Relaxed surfaces of Cu2HgSnTe3Se (Cm)

Miller indices refer to the conventional cell with roughly a = 8.8 Å, b = 8.8 Å, c = 7.5 Å, beta = 125.5°. A slab's termination, or an adsorbate's site, needn't be the most stable one. Unless it was free, the lattice is the bulk crystal's, which may come from another functional.

A (010) slab with HgSeSnTe5 beyond the crystal's formula (4 Cu, 3 Hg, 3 Se, 3 Sn and 11 Te atoms), relaxed in r2SCAN+rVV10:
24
Lattice="7.4071 0 0 -2.3942 7.0553 0 0 0 27.3309" pbc="T T F"
Te -0.588 2.285 6.954
Te 3.37 6.862 7.298
Hg 3.785 0.241 9.235
Sn 5.957 3.449 9.348
Te -1.269 6.241 9.326
Se 3.459 2.917 9.364
Te 0.122 2.445 11.442
Cu 2.462 3.493 11.432
Te 2.655 6.043 11.511
Cu -2.311 6.895 11.57
Te 3.422 2.744 13.665
Hg 6.154 3.479 13.665
Se -1.327 6.226 13.665
Sn 1.176 7 13.665
Te 2.655 6.043 15.82
Cu -2.311 6.895 15.761
Te 0.122 2.445 15.889
Cu 2.462 3.493 15.899
Se 3.459 2.917 17.967
Sn 5.957 3.449 17.983
Te -1.269 6.241 18.005
Hg 3.785 0.241 18.096
Te 3.37 6.862 20.033
Te -0.588 2.285 20.376

A (010) slab with Hg2Se2Sn4Te10 beyond the crystal's formula (8 Cu, 6 Hg, 6 Se, 8 Sn and 22 Te atoms), relaxed in r2SCAN+rVV10:
50
Lattice="8.6548 0 0 0.0743 12.0763 0 0 0 31.6176" pbc="T T F"
Te 3.003 11.957 8.374
Sn 1.157 9.853 8.626
Te 5.862 8.051 8.901
Te 1.254 1.932 8.985
Te 3.123 7.677 9.128
Te 4.37 4.633 11.319
Sn 2.134 2.94 11.431
Se 0.235 4.706 11.434
Sn 6.481 9.061 11.44
Te 0.193 10.595 11.456
Se 4.627 10.807 11.582
Hg 2.669 9.035 11.691
Hg 6.717 3.335 11.945
Cu 0.176 5.867 13.514
Te 6.639 7.194 13.534
Te 6.707 1.135 13.643
Te 2.322 1.203 13.623
Cu 4.566 11.944 13.633
Cu 4.539 5.698 13.668
Te 2.384 7.139 13.687
Cu 0.304 11.843 13.795
Sn 6.619 2.902 15.809
Hg 2.334 3.009 15.809
Se 4.581 4.54 15.809
Te 0.098 4.711 15.809
Sn 2.276 8.945 15.809
Hg 6.651 8.855 15.809
Se 0.205 10.527 15.809
Te 4.481 10.67 15.809
Cu 0.304 11.843 17.822
Cu 4.539 5.698 17.95
Te 2.384 7.139 17.931
Te 6.707 1.135 17.975
Te 2.322 1.203 17.994
Cu 4.566 11.944 17.985
Cu 0.176 5.867 18.104
Te 6.639 7.194 18.084
Hg 6.717 3.335 19.673
Hg 2.669 9.035 19.926
Se 4.627 10.807 20.036
Sn 2.134 2.94 20.186
Se 0.235 4.706 20.184
Sn 6.481 9.061 20.178
Te 0.193 10.595 20.161
Te 4.37 4.633 20.299
Te 3.123 7.677 22.49
Te 1.254 1.932 22.632
Te 5.862 8.051 22.716
Sn 1.157 9.853 22.991
Te 3.003 11.957 23.244

A (010) slab with Hg3SeSnTe beyond the crystal's formula (4 Cu, 5 Hg, 3 Se, 3 Sn and 7 Te atoms), relaxed in r2SCAN+rVV10:
22
Lattice="7.4071 0 0 -2.3942 7.0553 0 0 0 31.6176" pbc="T T F"
Hg 4.952 4.155 8.198
Sn -1.06 3.3 11.129
Te -1.413 6.155 11.437
Se 3.753 2.839 11.527
Hg 3.373 0.316 11.962
Te 0.289 2.478 13.582
Cu 2.659 3.427 13.56
Te 2.832 5.998 13.621
Cu -2.183 6.981 13.753
Te 3.659 2.683 15.809
Hg -1.056 3.495 15.809
Se -1.167 6.216 15.809
Sn 1.351 6.928 15.809
Cu -2.183 6.981 17.864
Te 0.289 2.478 18.035
Te 2.832 5.998 17.996
Cu 2.659 3.427 18.058
Hg 3.373 0.316 19.656
Se 3.753 2.839 20.09
Te -1.413 6.155 20.181
Sn -1.06 3.3 20.488
Hg 4.952 4.155 23.419

A (001) slab with O added as an adsorbate (4 Cu, 2 Hg, 1 O, 2 Se, 2 Sn and 6 Te atoms), relaxed in RPBE with the first 11 atoms held:
17
Lattice="6.3225 0 0 0.0027 6.3225 0 0 0 26.7014" pbc="T T F"
Cu 1.471 1.66 7.134
Te 6.034 3.356 7.276
Te 3.264 6.318 7.279
Sn 4.62 1.704 9.113
Hg 1.539 4.786 9.081
Se 3.142 3.182 10.787
Te 6.234 0.089 10.862
Cu 1.651 1.686 12.101
Cu 4.638 4.672 12.101
Te 0.007 3.208 13.49
Te 3.117 6.317 13.49
Hg 4.709 1.647 15.344
Sn 1.326 4.965 15.284
O 1.817 3.566 16.678
Se 0.201 0.22 16.997
Cu 5.041 4.837 17.328
Te 3.486 2.948 17.554

A (001) slab with O added as an adsorbate (4 Cu, 2 Hg, 1 O, 2 Se, 2 Sn and 6 Te atoms), relaxed in RPBE with the first 11 atoms held:
17
Lattice="6.3225 0 0 0.0027 6.3225 0 0 0 26.7014" pbc="T T F"
Cu 1.471 1.66 7.134
Te 6.034 3.356 7.276
Te 3.264 6.318 7.279
Sn 4.62 1.704 9.113
Hg 1.539 4.786 9.081
Se 3.142 3.182 10.787
Te 6.234 0.089 10.862
Cu 1.651 1.686 12.101
Cu 4.638 4.672 12.101
Te 0.007 3.208 13.49
Te 3.117 6.317 13.49
O 0.237 4.366 15.165
Hg 4.83 1.541 15.314
Sn 1.944 5.269 15.835
Cu 5.308 5.048 16.905
Se 0.425 0.512 17.254
Te 3.493 3.4 17.263

A (001) slab with CO added as an adsorbate (1 C, 4 Cu, 2 Hg, 1 O, 2 Se, 2 Sn and 6 Te atoms), relaxed in RPBE with the first 11 atoms held:
18
Lattice="6.3225 0 0 0.0027 6.3225 0 0 0 26.7014" pbc="T T F"
Te 3.034 3.168 7.081
Cu 4.822 4.846 7.077
Se 0.163 0.068 7.273
Hg 4.729 1.594 8.91
Sn 1.522 4.804 8.883
Te 0.007 3.208 10.711
Te 3.117 6.317 10.711
Cu 1.651 1.686 12.101
Cu 4.638 4.672 12.101
Te 6.234 0.089 13.34
Se 3.142 3.182 13.415
Sn 4.605 1.69 15.057
Hg 1.514 4.764 15.157
Te 3.215 0.043 16.902
Te 6.136 3.223 16.898
Cu 1.164 1.242 17.853
C 0.556 0.599 19.486
O 0.185 0.238 20.512

A (001) slab with CO added as an adsorbate (1 C, 4 Cu, 2 Hg, 1 O, 2 Se, 2 Sn and 6 Te atoms), relaxed in RPBE with the first 11 atoms held:
18
Lattice="6.3225 0 0 0.0027 6.3225 0 0 0 26.7014" pbc="T T F"
Cu 1.471 1.66 7.134
Te 6.034 3.356 7.276
Te 3.264 6.318 7.279
Sn 4.62 1.704 9.113
Hg 1.539 4.786 9.081
Se 3.142 3.182 10.787
Te 6.234 0.089 10.862
Cu 1.651 1.686 12.101
Cu 4.638 4.672 12.101
Te 0.007 3.208 13.49
Te 3.117 6.317 13.49
Hg 4.673 1.663 15.322
Sn 1.469 4.844 15.299
Se 0.094 0.065 16.914
Te 3.07 3.29 17.093
Cu 4.521 5.304 17.851
C 3.877 5.997 19.451
O 3.484 6.303 20.487

A (001) slab with H added as an adsorbate (4 Cu, 1 H, 2 Hg, 2 Se, 2 Sn and 6 Te atoms), relaxed in RPBE with the first 11 atoms held:
17
Lattice="6.3225 0 0 0.0027 6.3225 0 0 0 26.7014" pbc="T T F"
Te 3.034 3.168 7.081
Cu 4.822 4.846 7.077
Se 0.163 0.068 7.273
Hg 4.729 1.594 8.91
Sn 1.522 4.804 8.883
Te 0.007 3.208 10.711
Te 3.117 6.317 10.711
Cu 1.651 1.686 12.101
Cu 4.638 4.672 12.101
Te 6.234 0.089 13.34
Se 3.142 3.182 13.415
H 2.226 4.112 14.144
Sn 4.614 1.733 15.42
Hg 0.902 5.425 15.84
Te 3.074 0.124 17.393
Cu 1.374 1.892 17.47
Te 5.851 3.508 17.454

A (021) slab (6 Cu, 3 Hg, 3 Se, 3 Sn and 9 Te atoms), relaxed in r2SCAN+rVV10 with the first 8 atoms held:
24
Lattice="7.4329 0 0 -0.0433 8.6547 0 0 0 22.4704" pbc="T T F"
Se 5.913 4.326 10.693
Te 5.847 8.575 10.661
Te 2.544 2.15 10.906
Te 2.495 6.477 10.944
Cu 3.689 4.322 11.625
Hg 7.265 2.175 11.656
Sn 7.236 6.358 11.65
Cu 3.535 8.649 11.809
Te 0.976 4.262 7.143
Te 5.188 6.486 7.25
Se 1.095 0.006 7.293
Te 5.088 2.151 7.303
Hg 2.535 6.468 7.996
Cu 6.273 0.003 8.113
Sn 2.403 2.062 8.103
Cu 6.083 4.328 8.275
Se 3.426 0.15 14.202
Te 3.403 4.08 14.196
Cu 1.14 0.019 14.539
Te 7.151 2.063 14.531
Te 7.351 6.465 14.513
Cu 0.954 4.205 14.599
Hg 4.553 6.52 14.591
Sn 4.571 1.982 15.844

A (001) slab (6 Cu, 3 Hg, 3 Se, 3 Sn and 9 Te atoms), relaxed in r2SCAN+rVV10 with the first 14 atoms held:
24
Lattice="6.1248 0 0 0.0099 6.1248 0 0 0 32.3945" pbc="T T F"
Te 3.027 0.002 11.82
Te 6.128 3.098 11.82
Cu 1.597 1.628 13.178
Cu 4.504 4.53 13.178
Te 6.047 0.078 14.386
Se 3.046 3.084 14.441
Sn 4.476 1.651 16.083
Hg 1.521 4.611 16.093
Te 3.034 0.062 17.858
Te 6.068 3.091 17.858
Cu 1.411 1.494 19.216
Cu 4.638 4.717 19.216
Te 2.964 3.166 20.424
Se 6.077 0.048 20.48
Te 3.037 3.233 8.257
Cu 1.364 1.489 8.358
Se 5.985 5.96 8.452
Hg 4.546 1.59 10.022
Sn 1.443 4.688 10.044
Sn 1.397 4.735 22.118
Hg 4.559 1.58 22.161
Cu 1.41 1.665 23.929
Te 5.872 3.403 23.922
Te 3.074 6.041 23.919

A (11-1) slab (12 Cu, 6 Hg, 6 Se, 6 Sn and 18 Te atoms), relaxed in r2SCAN+rVV10 with the first 22 atoms held:
48
Lattice="7.4329 0 0 -2.4211 11.1775 0 0 0 30.6385" pbc="T T F"
Te 5.05 4.44 11.994
Te 0.123 10.029 11.994
Hg 2.338 3.987 12.593
Hg 4.844 9.576 12.593
Se 5.913 0.676 13.2
Se 0.986 6.264 13.2
Cu 3.689 0.086 13.922
Cu 6.195 5.674 13.922
Te 2.495 2.188 14.75
Te 5.001 7.776 14.75
Sn -0.197 1.65 15.224
Sn 2.309 7.239 15.224
Te 5.847 3.995 15.852
Te 0.92 9.584 15.852
Cu 3.535 3.33 16.791
Cu -1.392 8.918 16.791
Te 2.501 5.573 17.447
Te 5.007 11.161 17.447
Hg -0.211 5.119 18.046
Hg 2.295 10.708 18.046
Se 3.364 1.808 18.653
Se -1.563 7.397 18.653
Se 3.703 5.081 7.702
Se -1.415 11.023 7.876
Hg -0.501 8.755 8.265
Te 5.013 1.315 8.999
Cu 1.92 4.483 8.977
Cu 4.063 10.474 9.101
Te 0.128 6.393 9.237
Sn 4.763 6.036 9.731
Sn 2.513 0.688 9.885
Te 3.433 8.447 10.416
Te 0.866 2.85 10.51
Cu 5.887 2.126 11.258
Cu 1.069 7.735 11.26
Cu 1.166 1.162 19.421
Cu 3.666 6.792 19.362
Te -0.17 3.29 20.187
Te 2.529 8.91 20.224
Sn -0.236 8.601 20.599
Sn 4.602 2.561 20.798
Te 3.128 4.986 21.179
Te -1.428 10.901 21.522
Cu 0.614 5.064 21.739
Cu 3.533 10.696 21.66
Hg 5.151 6.063 22.469
Te 4.611 1.109 23.036
Te 0.056 7.089 23.078

A (22-3) slab (10 Cu, 5 Hg, 5 Se, 5 Sn and 15 Te atoms), relaxed in r2SCAN+rVV10 with the first 8 atoms held:
40
Lattice="6.1248 0 0 0.0328 17.239 0 0 0 23.2277" pbc="T T F"
Te 3.151 15.939 11.431
Sn 4.69 1.012 11.539
Se 3.079 7.318 11.509
Cu 4.528 5.394 11.628
Hg 4.604 9.565 11.618
Cu 4.704 13.9 11.74
Te 3.098 3.282 11.797
Te 3.081 11.926 11.773
Te 3.186 3.105 7.014
Sn 4.715 5.528 7.125
Te 2.878 16.526 7.165
Se 3.068 11.714 7.337
Te 2.831 7.598 7.355
Hg 3.995 14.172 7.822
Cu 4.351 1.119 8.036
Cu 4.087 9.689 7.958
Hg 1.681 3.25 9.331
Te 0.069 9.425 9.282
Cu 1.611 16.201 9.343
Se 0.08 0.901 9.436
Sn 1.575 11.794 9.411
Te 6.078 5.463 9.61
Cu 1.629 7.376 9.597
Te 0.076 14.144 9.637
Te 0.103 5.102 13.569
Se 6.122 13.837 13.642
Sn 1.621 7.46 13.708
Cu 1.477 11.989 13.762
Te 0.059 1.076 13.892
Te 0.093 9.815 13.918
Hg 1.734 15.916 13.883
Cu 1.685 3.091 13.961
Cu 4.128 0.946 15.32
Cu 4.171 9.618 15.318
Hg 4.053 4.96 15.418
Te 2.952 11.737 15.844
Se 2.878 2.79 15.973
Sn 4.903 13.78 16.011
Te 3.065 7.493 16.066
Te 3.174 16.062 16.231

A (110) slab (12 Cu, 6 Hg, 6 Se, 6 Sn and 18 Te atoms), relaxed in r2SCAN+rVV10 with the first 22 atoms held:
48
Lattice="7.4071 0 0 -2.3942 11.177 0 0 0 30.6961" pbc="T T F"
Te 3.453 1.746 11.957
Te -1.448 7.335 11.957
Hg 6.146 2.279 12.612
Hg 1.245 7.868 12.612
Te 2.661 5.503 13.178
Te -2.239 11.092 13.178
Cu 2.518 0.464 13.994
Cu 5.024 6.052 13.994
Se 6.05 3.994 14.718
Se 1.149 9.582 14.718
Sn 1.153 4.435 15.261
Sn 3.66 10.024 15.261
Te 2.661 2.178 15.884
Te 5.168 7.767 15.884
Cu 5.024 2.866 16.587
Cu 0.123 8.455 16.587
Te 5.959 0.611 17.429
Te 1.058 6.2 17.429
Hg 1.245 1.144 18.084
Hg 3.752 6.733 18.084
Te 5.168 4.368 18.65
Te 0.267 9.957 18.65
Te 4.844 1.093 7.463
Te 0.087 6.378 7.653
Hg -0.861 8.761 8.237
Cu 6.803 1.481 8.916
Se 3.551 4.921 9.084
Cu 2.169 6.799 9.072
Se -1.351 10.943 9.332
Sn 3.707 0.134 9.694
Sn 5.919 5.464 9.851
Te 0.185 3.306 10.431
Te 2.644 8.903 10.368
Cu 2.599 4.025 11.077
Cu 5.031 9.585 11.093
Cu 0.081 5.026 19.549
Cu 2.57 10.659 19.515
Se 1.217 2.902 20.14
Se 3.569 8.534 20.111
Sn -1.268 8.61 20.622
Sn 3.674 3.55 20.84
Te 5.362 1.278 21.345
Cu 2.554 6.908 21.427
Cu 0.555 1.197 21.561
Te 0.12 6.462 21.646
Hg 0.948 11.13 22.386
Te 3.633 5.202 22.932
Te -1.492 10.32 22.941
